Relaxed surfaces of NiAl2O4 (Imma)

Miller indices refer to the conventional cell with roughly a = 5.7 Å, b = 5.7 Å, c = 8.0 Å. A slab's termination, or an adsorbate's site, needn't be the most stable one. Unless it was free, the lattice is the bulk crystal's, which may come from another functional.

A (001) slab (16 Al, 8 Ni and 32 O atoms), relaxed in r2SCAN:
56
Lattice="5.6191 0 0 0 5.7311 0 0 0 30.0857" pbc="T T F"
O 1.499 1.483 6.869
O 4.12 1.483 6.869
Al 0 1.484 7.538
Al 2.81 1.484 7.921
O 0 0.154 8.915
O 0 2.814 8.914
Ni 1.362 4.35 8.959
Ni 4.258 4.35 8.959
O 2.81 0.023 9.1
O 2.81 2.945 9.099
Al 0 1.484 10.105
Al 2.81 0.044 10.978
O 1.521 1.484 11.022
O 4.098 1.484 11.022
Al 2.81 2.925 10.978
O 1.475 4.35 11.012
O 4.144 4.35 11.012
Al 0 4.35 12.079
O 2.81 0.023 12.886
O 2.81 2.946 12.886
Ni 1.42 1.484 13.042
Ni 4.199 1.484 13.042
O 0 0.039 13.153
O 0 2.929 13.153
Al 2.81 4.35 13.968
Al 0 0.052 15.043
Al 0 2.917 15.043
O 1.318 4.35 15.008
O 4.301 4.35 15.008
O 1.318 1.485 15.077
O 4.301 1.485 15.077
Al 2.81 1.485 16.118
O 0 0.064 16.933
O 0 2.906 16.933
Ni 1.42 4.351 17.044
Ni 4.199 4.351 17.044
O 2.81 0.081 17.2
O 2.81 2.889 17.199
Al 0 1.485 18.007
Al 2.81 0.06 19.107
O 1.475 1.485 19.073
O 4.144 1.485 19.073
Al 2.81 2.91 19.107
O 1.521 4.351 19.063
O 4.098 4.351 19.063
Al 0 4.351 19.98
O 2.81 0.081 20.986
O 2.81 2.89 20.986
Ni 1.362 1.486 21.127
Ni 4.258 1.486 21.127
O 0 3.021 21.171
O 0 5.681 21.171
Al 2.81 4.351 22.165
Al 0 4.351 22.548
O 1.499 4.351 23.217
O 4.12 4.351 23.217

A (001) slab (16 Al, 8 Ni and 32 O atoms, net moment 1.8 μB), relaxed in r2SCAN with the first 21 atoms held:
56
Lattice="5.6191 0 0 0 5.7311 0 0 0 29.0492" pbc="T T F"
O 0 0.014 11.834
O 0 2.851 11.834
Ni 1.405 4.298 11.963
Ni 4.214 4.298 11.963
O 2.81 0.014 12.091
O 2.81 2.851 12.091
Al 0 1.433 12.909
O 1.491 1.433 13.946
O 4.128 1.433 13.946
Al 2.81 0 13.976
Al 2.81 2.866 13.976
O 1.491 4.298 14.006
O 4.128 4.298 14.006
Al 0 4.298 15.043
O 2.81 2.88 15.861
O 2.81 5.717 15.861
Ni 1.405 1.433 15.989
Ni 4.214 1.433 15.989
O 0 2.88 16.118
O 0 5.717 16.118
Al 2.81 4.298 16.935
O 2.809 3.061 7.703
O 2.809 5.536 7.703
Ni 1.488 1.433 7.81
Ni 4.129 1.433 7.811
O 0 3.008 7.969
O 0 5.589 7.969
Al 1.479 4.298 8.107
Al 4.14 4.298 8.107
O 1.308 1.433 9.939
O 4.311 1.433 9.939
O 1.237 4.298 9.882
O 4.382 4.298 9.882
Al 0 0.029 10.015
Al 0 2.836 10.015
Al 2.81 1.433 10.994
O 1.3 1.433 17.998
O 4.319 1.433 17.998
Al 0 2.867 18.027
O 1.31 4.298 17.974
O 4.309 4.298 17.974
Al 0 5.73 18.027
Al 2.81 1.433 18.976
O 0 0.028 19.919
O 0 2.837 19.919
O 2.81 0.013 20
O 2.81 2.853 20
Ni 1.396 4.298 20.059
Ni 4.223 4.298 20.059
Al 0 1.433 21.084
Al 2.809 0.063 21.838
Al 2.809 2.803 21.838
O 1.55 1.433 22.005
O 4.069 1.433 22.005
O 1.683 4.298 21.997
O 3.935 4.298 21.997

A (110) slab (24 Al, 12 Ni and 48 O atoms), relaxed in r2SCAN:
84
Lattice="8.0262 0 0 0 8.0529 0 0 0 26.017" pbc="T T F"
O 4.422 5.864 7.85
O 0.095 6.197 7.81
O 0.096 1.816 7.915
Ni 6.17 1.98 7.944
O 4.289 2.251 7.937
Al 6.438 5.739 7.921
O 2.27 4.044 8.035
Ni 2.105 5.98 7.993
O 6.245 7.806 7.974
O 6.104 4.019 8.104
Al 0.131 0.032 8.157
Al 4.073 3.993 8.163
O 1.933 7.89 8.166
Al 1.148 2.922 8.845
Al 4.913 7.19 8.967
O 6.149 5.94 9.809
Ni 4.119 2.03 9.931
Al 2.105 0.006 9.972
O 2.1 1.883 9.968
O 6.172 2.072 9.999
Al 6.189 3.923 10.02
O 0.081 3.969 10.04
O 4.267 4.078 10.028
Ni 0.2 6.005 10.001
O 2.191 6.124 10.02
O 0.167 8.037 10.047
O 4.008 0.021 10.123
Al 7.159 1.045 11.048
Al 3.175 5.074 11.043
O 6.266 3.987 11.93
Al 4.15 0.009 12.034
O 4.182 1.887 12.012
Ni 2.159 2.004 11.982
O 0.144 2.125 12.033
Al 0.186 4.001 11.986
O 0.174 5.895 12
Ni 6.194 6.037 11.964
O 4.193 6.173 11.996
O 2.217 8.013 11.964
O 6.1 0.013 12.084
O 2.113 4.045 12.071
Al 5.198 2.953 13.002
Al 1.178 6.98 13.014
O 4.264 0.019 13.945
O 0.276 4.039 13.932
O 6.202 1.869 14.016
O 2.184 2.146 14.02
Al 2.227 4.036 13.982
O 2.195 5.913 14.004
Ni 4.218 6.031 14.034
O 6.233 6.152 13.983
Al 6.191 8.027 14.03
Ni 0.182 2.011 14.052
O 4.16 3.987 14.053
O 0.111 8.013 14.086
Al 3.202 1.047 14.973
Al 7.244 5.071 14.968
O 2.369 4.047 15.893
O 2.11 0.051 15.988
Ni 6.177 1.979 16.015
O 4.185 2.098 15.996
Al 4.272 4.033 16.044
O 6.21 4.011 15.97
O 4.277 5.909 16.048
O 0.205 6.098 16.018
Al 0.188 7.949 15.996
O 6.296 7.995 15.976
Ni 2.257 6.056 16.085
O 0.228 1.914 16.207
Al 1.463 3.163 17.049
Al 5.229 6.948 17.171
O 4.443 3.864 17.85
Al 6.246 4.059 17.859
O 0.273 8.046 17.912
Al 2.304 8.019 17.853
O 4.107 0.018 17.981
Ni 4.272 1.954 18.023
O 0.132 3.78 18.043
Al 7.965 1.712 18.095
O 6.281 5.842 18.101
Ni 0.207 6.006 18.072
O 2.088 6.277 18.08
O 1.954 1.838 18.166
O 6.281 2.17 18.206

A (100) slab (16 Al, 8 Ni and 32 O atoms), relaxed in r2SCAN:
56
Lattice="5.7311 0 0 0 8.0529 0 0 0 25.2183" pbc="T T F"
Ni 1.778 2.179 7.15
O 3.134 3.686 7.317
O 0.505 3.639 7.375
O 0.345 0.679 7.492
O 3.061 0.727 7.531
Al 4.671 4.302 7.899
O 4.665 6.139 7.895
O 1.824 6.252 7.919
Al 4.58 7.97 8.008
Al 1.831 4.606 8.082
Al 1.693 7.871 8.204
O 4.631 4.063 9.671
O 1.768 4.217 9.815
Ni 4.571 6.031 9.847
O 4.567 0.022 9.856
O 1.703 0.297 9.937
Ni 1.71 2.321 9.876
Al 4.58 3.131 11.137
Al 0.265 0.147 11.167
Al 3.15 0.147 11.166
O 0.258 2.037 11.159
O 3.168 2.038 11.155
Al 1.714 5.255 11.219
O 0.295 6.317 11.186
O 3.128 6.321 11.198
O 1.708 0.119 12.522
O 4.575 0.19 12.47
Ni 1.713 2.162 12.584
Ni 4.579 6.188 12.597
O 4.574 4.145 12.659
O 1.709 4.216 12.711
Al 4.58 1.228 13.962
O 0.262 2.295 13.982
O 3.161 2.291 13.994
Al 0.284 4.173 14.015
Al 3.13 4.173 14.014
O 0.303 6.065 14.025
O 3.123 6.063 14.022
Al 1.714 7.157 14.044
O 4.568 4.323 15.244
Ni 1.706 2.004 15.333
O 1.701 4.049 15.325
Ni 4.576 6.348 15.304
O 4.633 0.191 15.365
O 1.765 0.037 15.509
Al 4.557 3.845 16.977
Al 4.695 0.579 17.099
Al 1.713 3.943 17.172
Al 1.803 0.276 17.281
O 1.793 2.112 17.285
O 4.68 2.225 17.264
O 0.193 4.753 17.649
O 3.209 4.706 17.688
O 3.368 7.665 17.805
O 0.266 7.712 17.863
Ni 4.641 6.206 18.031

A (103) slab (40 Al, 20 Ni and 80 O atoms), relaxed in r2SCAN:
140
Lattice="5.7311 0 0 0 18.6821 0 0 0 26.0905" pbc="T T F"
Ni 4.275 3.82 7.114
O 5.673 2.627 7.311
O 2.839 2.692 7.385
O 4.942 10.93 7.44
O 2.47 12.052 7.632
O 1.422 16.364 7.608
O 1.631 7.073 7.714
O 4.56 7.464 7.67
O 4.282 16.176 7.68
Ni 4.269 1.411 7.978
Al 4.515 9.295 8.103
Ni 1.075 11.033 8.119
Al 1.364 3.047 8.28
Al 0.165 6.276 8.33
Al 3.168 6.546 8.318
Al 2.841 15.257 8.305
Al 5.725 15.282 8.32
Al 1.427 17.968 8.257
Al 4.001 12.132 8.364
O 4.251 5.049 8.593
O 4.316 13.94 8.645
O 2.884 0.128 8.708
O 5.705 0.13 8.706
O 1.167 4.755 8.684
O 1.397 14.209 8.828
O 3.03 9.433 9.029
O 0.206 9.459 9.12
Ni 4.291 17.439 9.263
Ni 1.576 8.2 9.512
O 1.437 2.094 9.866
O 4.315 2.195 9.877
O 0.013 16.204 9.941
O 2.844 16.181 9.93
O 0.054 6.885 10.032
O 3.007 6.87 10.06
O 4.306 11.427 10.1
Al 4.336 4.01 10.232
O 1.433 11.477 10.168
Al 1.43 13.254 10.339
Al 2.888 0.978 10.464
Al 5.73 0.971 10.459
Ni 1.485 5.605 10.574
Ni 4.304 14.895 10.583
Al 0.061 10.305 10.741
Al 2.903 10.294 10.664
Al 1.437 16.595 10.918
Al 4.4 7.366 11.02
O 1.445 18.415 10.952
O 4.311 18.484 11.05
O 2.942 4.419 11.251
O 5.723 4.434 11.266
O 4.376 9.114 11.316
O 0.022 13.74 11.333
O 2.851 13.735 11.322
O 1.512 9.122 11.352
Ni 1.462 3.093 11.677
Ni 4.308 12.41 11.831
O 0.013 1.772 12.148
O 2.915 1.774 12.16
O 0.026 11.106 12.448
O 2.887 11.1 12.43
O 1.439 15.702 12.446
O 4.308 15.75 12.437
O 1.481 6.411 12.507
O 4.353 6.396 12.534
Al 4.326 17.554 12.656
Ni 1.455 0.534 12.876
Al 1.477 8.198 12.887
Al 0.048 5.208 13.024
Al 2.913 5.211 13.014
Al 0.006 14.551 13.022
Al 2.872 14.551 13.016
Al 4.342 2.222 13.151
Ni 4.321 9.886 13.162
Al 1.461 11.548 13.383
O 1.487 4.023 13.503
O 4.346 4.009 13.53
O 1.443 13.352 13.601
O 4.304 13.4 13.592
O 0.021 18.002 13.608
O 2.891 17.996 13.59
O 0.05 8.646 13.878
O 2.879 8.648 13.89
Ni 1.442 16.692 14.207
Ni 4.328 7.327 14.361
O 1.51 1.306 14.722
O 4.377 1.297 14.686
O 2.887 15.362 14.706
O 5.717 15.367 14.716
O 0.076 6.001 14.787
O 2.857 5.986 14.772
Al 1.534 3.054 15.018
O 1.445 10.618 14.988
O 4.31 10.687 15.086
Al 4.303 12.507 15.12
Al 2.926 0.115 15.297
Al 0.037 0.126 15.374
Ni 4.351 4.815 15.464
Ni 1.438 14.207 15.455
Al 0.023 9.441 15.574
Al 2.865 9.449 15.579
Al 4.295 15.848 15.699
Al 1.471 6.41 15.805
O 4.298 17.625 15.871
O 1.44 17.674 15.938
O 0.141 3.549 15.978
O 2.919 3.535 16.005
O 2.879 12.898 16.097
O 5.71 12.921 16.108
O 1.449 8.225 16.161
O 4.303 8.326 16.171
Ni 4.441 2.22 16.525
Ni 1.425 11.663 16.775
O 3.071 0.961 16.918
O 0.164 0.986 17.009
O 4.263 14.893 17.21
O 0.019 10.292 17.33
O 2.839 10.289 17.332
O 1.386 5.37 17.444
O 4.032 5.665 17.354
O 1.451 15.162 17.393
Al 0.302 3.874 17.72
Al 3.03 4.144 17.708
Al 2.859 13.82 17.718
Al 5.707 13.844 17.733
Al 1.134 16.97 17.674
Al 4.229 7.373 17.758
Al 4.293 11.134 17.781
Al 1.649 1.125 17.935
Ni 3.941 18.07 17.919
Ni 1.404 9.008 18.06
O 4.496 3.347 18.324
O 1.694 2.955 18.368
O 4.287 12.738 18.431
O 1.416 12.926 18.358
O 5.335 17.05 18.407
O 2.076 18.172 18.598
O 5.704 7.727 18.653
O 2.807 7.793 18.726
Ni 1.409 6.599 18.924
